Relaxed structures from a DFT study of MoO2Cl adsorbed on Si-terminated hexagonal MoSi2(10-11)

They can include metastable forms and reference structures, such as a clean host or a free molecule. Learned potentials proposed many of the starting structures, and made any amorphous part.

A slab (ClMo19O2Si42), relaxed in rev-vdW-DF2 with the first 27 atoms held:
64
Lattice="10.3614 0 0 -1.1248 10.3002 0 0 0 22.5" pbc="T T F"
Si 4.466 0.665 6
Si 9.451 2.389 6.018
Si 7.545 4.098 6
Si 2.169 5.822 6.018
Si 0.262 7.532 6
Si 5.248 9.255 6.018
Si 1.502 1.751 6.596
Si 4.58 5.184 6.596
Si 7.659 8.617 6.596
Si 7.383 1.099 7.139
Mo 5.476 2.832 7.148
Si 0.1 4.532 7.139
Mo 8.555 6.265 7.148
Si 3.179 7.965 7.139
Mo 1.273 9.699 7.148
Mo 9.818 0.487 7.717
Mo 2.536 3.92 7.717
Mo 5.614 7.354 7.717
Si 3.408 1.566 8.296
Mo 8.417 3.292 8.287
Si 6.487 4.999 8.296
Mo 1.134 6.726 8.287
Si -0.796 8.433 8.296
Mo 4.213 10.159 8.287
Si 0.491 2.657 8.839
Si 3.57 6.09 8.839
Si 6.649 9.524 8.839
Si 1.391 0.371 9.365
Si 6.358 2.091 9.424
Si 4.462 3.81 9.373
Si 9.448 5.558 9.435
Si 7.544 7.232 9.386
Si 2.169 8.973 9.425
Si 8.778 1.466 10.082
Si 1.485 4.903 10.099
Si 4.585 8.352 10.07
Mo 2.333 2.53 10.484
Mo 5.465 5.995 10.494
Mo 8.513 9.406 10.47
Si 4.273 0.833 10.573
Si 7.306 4.226 10.553
Si 0.083 7.702 10.564
Mo 6.73 0.192 11.202
Mo 9.707 3.66 11.212
Mo 2.541 7.073 11.159
Mo 5.2 3.042 11.6
Mo 1.067 9.913 11.6
Mo 8.39 6.528 11.685
Si 0.337 1.311 11.838
Si 6.459 8.147 11.808
Si 3.224 4.649 11.936
Si 3.474 9.327 12.236
Si 7.547 2.38 12.359
Si 0.544 6.149 12.405
Si 8.834 0.036 12.798
Si 4.55 6.91 12.837
Si 9.411 8.659 12.816
Si 3.22 1.692 12.871
Si 5.936 5.002 12.911
Si 1.66 3.45 13.286
O 7.539 5.437 13.347
Mo 9.396 4.54 13.439
O 0.548 3.755 14.465
Cl 7.982 2.704 14.584

A slab (ClMo19O2Si42), relaxed in rev-vdW-DF2 with the first 27 atoms held:
64
Lattice="10.3614 0 0 -1.1248 10.3002 0 0 0 22.5" pbc="T T F"
Si 4.466 0.665 6
Si 9.451 2.389 6.018
Si 7.545 4.098 6
Si 2.169 5.822 6.018
Si 0.262 7.532 6
Si 5.248 9.255 6.018
Si 1.502 1.751 6.596
Si 4.58 5.184 6.596
Si 7.659 8.617 6.596
Si 7.383 1.099 7.139
Mo 5.476 2.832 7.148
Si 0.1 4.532 7.139
Mo 8.555 6.265 7.148
Si 3.179 7.965 7.139
Mo 1.273 9.699 7.148
Mo 9.818 0.487 7.717
Mo 2.536 3.92 7.717
Mo 5.614 7.354 7.717
Si 3.408 1.566 8.296
Mo 8.417 3.292 8.287
Si 6.487 4.999 8.296
Mo 1.134 6.726 8.287
Si -0.796 8.433 8.296
Mo 4.213 10.159 8.287
Si 0.491 2.657 8.839
Si 3.57 6.09 8.839
Si 6.649 9.524 8.839
Si 1.384 0.375 9.371
Si 6.361 2.112 9.446
Si 4.46 3.799 9.385
Si 9.45 5.538 9.415
Si 7.547 7.236 9.378
Si 2.154 8.952 9.407
Si 8.755 1.469 10.062
Si 1.503 4.914 10.069
Si 4.577 8.339 10.114
Si 4.226 0.795 10.535
Mo 2.382 2.557 10.497
Mo 5.436 5.962 10.473
Mo 8.464 9.43 10.52
Si 7.358 4.268 10.566
Si 0.064 7.694 10.571
Mo 9.823 3.626 11.137
Mo 6.684 0.193 11.209
Mo 2.526 7.054 11.202
Mo 8.358 6.454 11.604
Mo 1.007 9.915 11.612
Mo 5.301 3.058 11.702
Si 3.391 4.706 11.815
Si 0.189 1.243 11.852
Si 6.511 8.113 11.892
Si 7.842 2.541 12.246
Si 0.4 5.862 12.233
Si 3.246 9.191 12.29
Si 1.477 3.505 12.846
Si 6.333 5.208 12.831
Si 4.628 6.882 12.836
Si 9.376 8.537 12.835
Si 2.818 1.584 12.938
Si 7.636 10.289 12.994
O 4.496 9.98 13.084
O 4.406 2.051 13.419
Mo 6.313 1.438 13.668
Cl 7.126 2.307 15.609

A slab (ClMo19O2Si42), relaxed in rev-vdW-DF2 with the first 27 atoms held:
64
Lattice="10.3614 0 0 -1.1248 10.3002 0 0 0 22.5" pbc="T T F"
Si 4.466 0.665 6
Si 9.451 2.389 6.018
Si 7.545 4.098 6
Si 2.169 5.822 6.018
Si 0.262 7.532 6
Si 5.248 9.255 6.018
Si 1.502 1.751 6.596
Si 4.58 5.184 6.596
Si 7.659 8.617 6.596
Si 7.383 1.099 7.139
Mo 5.476 2.832 7.148
Si 0.1 4.532 7.139
Mo 8.555 6.265 7.148
Si 3.179 7.965 7.139
Mo 1.273 9.699 7.148
Mo 9.818 0.487 7.717
Mo 2.536 3.92 7.717
Mo 5.614 7.354 7.717
Si 3.408 1.566 8.296
Mo 8.417 3.292 8.287
Si 6.487 4.999 8.296
Mo 1.134 6.726 8.287
Si -0.796 8.433 8.296
Mo 4.213 10.159 8.287
Si 0.491 2.657 8.839
Si 3.57 6.09 8.839
Si 6.649 9.524 8.839
Si 1.389 0.369 9.378
Si 6.358 2.086 9.407
Si 4.462 3.809 9.37
Si 9.44 5.545 9.446
Si 7.539 7.233 9.385
Si 2.168 8.972 9.415
Si 8.781 1.473 10.114
Si 1.472 4.902 10.062
Si 4.582 8.348 10.069
Mo 2.307 2.563 10.52
Si 7.305 4.229 10.536
Mo 5.46 5.991 10.497
Mo 8.514 9.395 10.473
Si 4.268 0.827 10.57
Si 0.076 7.702 10.566
Mo 2.54 7.059 11.138
Mo 6.729 0.188 11.202
Mo 9.763 3.627 11.21
Mo 5.21 3.048 11.612
Mo 1.075 9.888 11.604
Mo 8.38 6.493 11.702
Si 6.469 8.14 11.815
Si 0.353 1.248 11.891
Si 3.268 4.677 11.852
Si 0.559 5.974 12.245
Si 3.478 9.296 12.233
Si 7.449 2.324 12.29
Si 8.832 0.016 12.836
Si 3.219 1.67 12.835
Si 4.556 6.938 12.846
Si 9.412 8.643 12.831
Si 5.896 5.017 12.939
Si 1.479 3.421 12.993
O 8.699 3.113 13.086
O 7.484 5.484 13.419
Mo 9.391 4.872 13.668
Cl -0.154 5.734 15.611

A slab (ClMo19O2Si42), relaxed in rev-vdW-DF2 with the first 27 atoms held:
64
Lattice="10.3614 0 0 -1.1248 10.3002 0 0 0 22.5" pbc="T T F"
Si 4.466 0.665 6
Si 9.451 2.389 6.018
Si 7.545 4.098 6
Si 2.169 5.822 6.018
Si 0.262 7.532 6
Si 5.248 9.255 6.018
Si 1.502 1.751 6.596
Si 4.58 5.184 6.596
Si 7.659 8.617 6.596
Si 7.383 1.099 7.139
Mo 5.476 2.832 7.148
Si 0.1 4.532 7.139
Mo 8.555 6.265 7.148
Si 3.179 7.965 7.139
Mo 1.273 9.699 7.148
Mo 9.818 0.487 7.717
Mo 2.536 3.92 7.717
Mo 5.614 7.354 7.717
Si 3.408 1.566 8.296
Mo 8.417 3.292 8.287
Si 6.487 4.999 8.296
Mo 1.134 6.726 8.287
Si -0.796 8.433 8.296
Mo 4.213 10.159 8.287
Si 0.491 2.657 8.839
Si 3.57 6.09 8.839
Si 6.649 9.524 8.839
Si 1.388 0.372 9.372
Si 6.358 2.129 9.423
Si 4.46 3.798 9.389
Si 9.441 5.532 9.425
Si 7.547 7.238 9.37
Si 2.158 8.959 9.421
Si 8.75 1.478 10.06
Si 1.494 4.92 10.08
Si 4.571 8.351 10.101
Mo 2.375 2.552 10.496
Mo 5.422 5.972 10.477
Mo 8.472 9.426 10.503
Si 4.242 0.783 10.58
Si 7.357 4.263 10.599
Si 0.062 7.697 10.57
Mo 6.715 0.238 11.088
Mo 9.819 3.624 11.157
Mo 2.511 7.074 11.215
Mo 8.329 6.476 11.603
Mo 1.012 9.909 11.613
Mo 5.294 3.053 11.692
Si 0.199 1.238 11.84
Si 3.386 4.721 11.801
Si 6.443 8.142 11.846
Si 7.782 2.426 12.24
Si 0.369 5.872 12.237
Si 3.418 9.271 12.328
Si 1.466 3.515 12.834
Si 6.308 5.201 12.843
Si 4.582 6.863 12.829
Si 9.39 8.549 12.816
Si 7.556 10.247 12.916
Si 2.759 1.58 12.95
O 4.354 2.093 13.405
Mo 6.134 1.267 13.663
O 4.077 9.875 13.748
Cl 7.132 2.119 15.528
